Relaxed surfaces of LuB15Cu16S32 (P-4)

Miller indices refer to the conventional cell with roughly a = 10.3 Å, c = 9.3 Å. A slab's termination, or an adsorbate's site, needn't be the most stable one. Unless it was free, the lattice is the bulk crystal's, which may come from another functional.

A (110) slab (30 B, 32 Cu, 2 Lu and 64 S atoms), relaxed in r2SCAN with the first 58 atoms held:
128
Lattice="9.2407 0 0 0 14.1831 0 0 0 28.1088" pbc="T T F"
Lu 0 0 11.401
Cu 4.62 0 11.401
Cu 0.058 3.587 11.385
B 4.601 3.602 11.409
B 0 7.092 11.401
Cu 4.62 7.092 11.401
Cu 0.058 10.596 11.417
B 4.601 10.581 11.393
S 3.432 5.163 11.568
S 8.108 8.667 11.588
S 7.785 1.94 11.654
S 3.507 12.187 11.664
S 5.798 10.402 12.935
S 1.133 6.905 12.976
Cu 2.374 1.807 13.123
S 5.621 3.478 13.081
B 6.773 1.949 13.238
B 2.298 5.34 13.157
Cu 6.951 5.313 13.154
Cu 2.289 8.845 13.179
B 6.943 8.848 13.152
Cu 6.867 12.461 13.207
S 5.809 7.259 13.329
S 1.455 13.93 13.341
S 5.734 0.263 13.397
S 1.172 3.731 13.362
S 1.179 10.822 13.39
B 2.467 12.346 13.35
S 3.443 5.557 14.712
S 8.061 1.989 14.762
S 8.069 9.053 14.761
Cu 4.414 3.546 14.946
B 9.231 3.546 14.946
B 4.64 7.1 14.89
Cu 9.182 7.076 14.905
B 0.01 10.637 14.946
Cu 4.827 10.637 14.946
S 3.62 12.503 14.879
Cu 9.182 0.016 14.988
S 3.62 8.772 15.014
B 4.64 14.175 15.003
S 8.061 5.102 15.131
S 8.069 12.221 15.132
S 3.443 1.534 15.181
S 1.172 3.361 16.53
S 5.734 6.828 16.496
B 2.467 8.929 16.543
S 1.179 10.453 16.503
S 1.455 7.345 16.552
S 5.809 14.016 16.564
B 2.298 1.751 16.736
Cu 6.951 1.778 16.739
B 6.773 5.142 16.655
Cu 6.867 8.814 16.686
Cu 2.289 12.43 16.714
B 6.943 12.426 16.741
S 5.621 3.613 16.812
Cu 2.374 5.285 16.77
S 3.78 12.668 7.146
S 3.623 5.545 7.4
S 8.202 9.062 7.478
S 8.135 1.969 7.55
S 3.615 1.593 7.86
Cu 4.18 10.676 8.037
Cu 4.479 3.649 8.095
S 7.973 5.036 8.086
S 3.292 8.557 8.055
S 7.947 12.098 8.083
Cu 8.916 7.1 8.208
B 4.363 14.009 8.185
Cu 8.908 14.175 8.26
B 8.888 3.363 8.384
B 4.235 6.907 8.381
B 8.871 10.44 8.392
Cu 2.582 12.428 9.092
B 2.481 1.828 9.403
S 1.247 3.417 9.376
Cu 2.508 5.439 9.387
S 5.799 6.98 9.449
S 1.215 10.538 9.435
S 5.756 13.953 9.43
S 1.532 0.193 9.466
Cu 7.004 1.778 9.503
Cu 7.098 8.928 9.473
B 6.733 12.237 9.593
B 6.897 5.354 9.67
B 2.277 8.88 9.653
S 5.611 10.688 9.731
S 5.776 3.789 9.885
S 1.164 7.279 9.853
S 3.505 1.998 11.131
S 8.095 5.521 11.228
S 3.427 9.027 11.238
S 7.773 12.246 11.173
S 1.109 0.195 16.916
S 5.822 10.858 16.939
S 3.537 9.108 18.15
S 7.845 5.212 18.224
S 3.438 1.92 18.295
S 8.094 12.595 18.29
B 4.575 10.739 18.443
B 9.19 0.011 18.497
B 4.569 3.501 18.459
Cu 0.111 3.557 18.628
S 3.481 12.348 18.629
Cu 4.816 0.105 18.701
S 8.087 1.619 18.699
S 3.574 5.169 18.708
Cu 4.814 7.229 18.66
Cu 0.188 10.775 18.675
Lu 0.263 6.997 18.778
S 7.925 8.978 18.781
B 1.94 12.209 19.696
B 6.518 1.559 19.751
B 6.408 8.853 19.831
Cu 1.921 1.773 19.922
Cu 6.456 5.463 19.919
Cu 6.574 12.45 19.924
S 5.618 3.23 20.035
Cu 2.34 8.826 20.03
B 2.254 5.155 20.053
S 5.466 10.478 20.131
S 1.015 13.868 20.071
S 1.261 3.766 20.619
S 1.373 10.78 20.613
S 5.876 0.202 20.718
S 5.794 7.416 20.721
S 1.819 6.784 20.823

A (110) slab (30 B, 32 Cu, 2 Lu and 64 S atoms), relaxed in r2SCAN with the first 55 atoms held:
128
Lattice="9.2407 0 0 0 14.1831 0 0 0 28.1524" pbc="T T F"
B 4.64 0.008 11.373
B 0.01 3.546 11.429
Cu 4.827 3.546 11.429
S 3.62 5.412 11.362
Cu 4.414 10.637 11.429
B 9.231 10.637 11.429
Cu 9.182 14.167 11.388
S 3.62 1.68 11.497
B 4.64 7.084 11.486
Cu 9.182 7.108 11.47
S 8.069 5.13 11.614
S 8.061 12.194 11.614
S 3.443 8.626 11.664
S 1.455 0.253 13.035
B 2.467 1.837 13.025
S 1.179 3.361 12.986
S 5.809 6.925 13.046
S 1.172 10.452 13.013
S 5.734 13.92 12.978
B 6.773 12.234 13.138
Cu 6.867 1.722 13.168
Cu 2.289 5.338 13.197
B 6.943 5.335 13.223
B 2.298 8.843 13.218
Cu 6.951 8.87 13.222
S 5.621 10.705 13.295
Cu 2.374 12.377 13.253
S 5.798 3.781 13.441
S 1.133 7.279 13.399
S 3.507 1.997 14.712
S 7.785 12.243 14.722
S 8.108 5.516 14.788
S 3.432 9.02 14.808
Lu 0 0 14.975
Cu 4.62 0 14.975
Cu 0.058 3.587 14.959
B 4.601 3.602 14.983
B 0 7.092 14.975
Cu 4.62 7.092 14.975
Cu 0.058 10.596 14.991
B 4.601 10.581 14.967
S 3.432 5.163 15.142
S 7.785 1.94 15.228
S 8.108 8.667 15.162
S 3.507 12.187 15.238
S 5.798 10.402 16.509
S 1.133 6.905 16.551
Cu 2.374 1.807 16.697
S 5.621 3.478 16.655
B 2.298 5.34 16.732
Cu 6.951 5.313 16.728
B 6.943 8.848 16.726
B 6.773 1.949 16.812
Cu 2.289 8.845 16.753
Cu 6.867 12.461 16.781
S 7.73 5.177 7.162
S 3.583 1.981 7.447
S 8.173 12.721 7.44
S 3.569 9.062 7.495
Lu 0.051 6.983 7.559
S 7.721 8.91 7.978
S 8.018 1.561 8.119
S 3.299 12.137 8.077
Cu 4.29 0.015 8.205
S 3.385 5.035 8.181
Cu 8.943 3.749 8.271
Cu 4.306 7.124 8.281
Cu 8.86 10.814 8.256
B 4.272 3.325 8.399
B 8.865 14.063 8.388
B 4.177 10.466 8.451
S 5.828 3.401 9.436
Cu 7.107 5.403 9.383
S 1.175 14.09 9.446
Cu 2.492 1.856 9.453
Cu 2.525 8.959 9.524
Cu 7.103 12.495 9.467
S 5.696 10.573 9.552
B 6.911 1.793 9.663
S 1.363 6.909 9.699
B 6.819 8.973 9.665
B 2.246 12.459 9.662
S 5.813 0.173 9.838
B 2.417 5.324 9.836
S 1.189 3.736 9.897
S 5.811 7.299 9.909
S 1.147 10.834 9.872
S 8.068 9.075 11.226
S 3.435 12.646 11.206
S 8.061 1.967 11.27
S 1.174 3.737 16.918
S 5.781 7.276 16.901
S 1.182 10.833 16.932
B 2.473 12.333 16.91
S 1.466 13.939 16.943
S 5.725 0.268 16.96
S 8.084 1.992 18.291
S 3.448 5.55 18.287
S 8.11 9.058 18.273
S 3.636 12.493 18.436
B 9.208 3.574 18.497
B 4.592 7.129 18.473
B 9.227 10.667 18.478
B 4.619 0.012 18.574
S 8.12 5.207 18.688
Cu 0.189 7.203 18.698
S 3.524 8.77 18.687
S 8.122 12.298 18.676
Cu 0.148 0.102 18.813
S 3.507 1.649 18.793
Cu 4.728 3.678 18.812
Cu 4.947 10.678 18.77
B 1.95 8.693 19.739
B 1.944 1.592 19.83
B 6.557 5.135 19.751
B 6.601 12.208 19.792
Cu 1.974 5.355 19.949
Cu 6.642 8.878 19.941
Cu 6.658 1.808 19.998
Cu 2.029 12.448 20.005
S 1.032 3.282 20.085
S 5.662 6.821 20.051
S 1.05 10.375 20.057
S 5.727 13.909 20.126
S 5.923 3.775 20.725
S 1.285 7.33 20.687
S 1.289 0.22 20.773
S 6.024 10.835 20.781
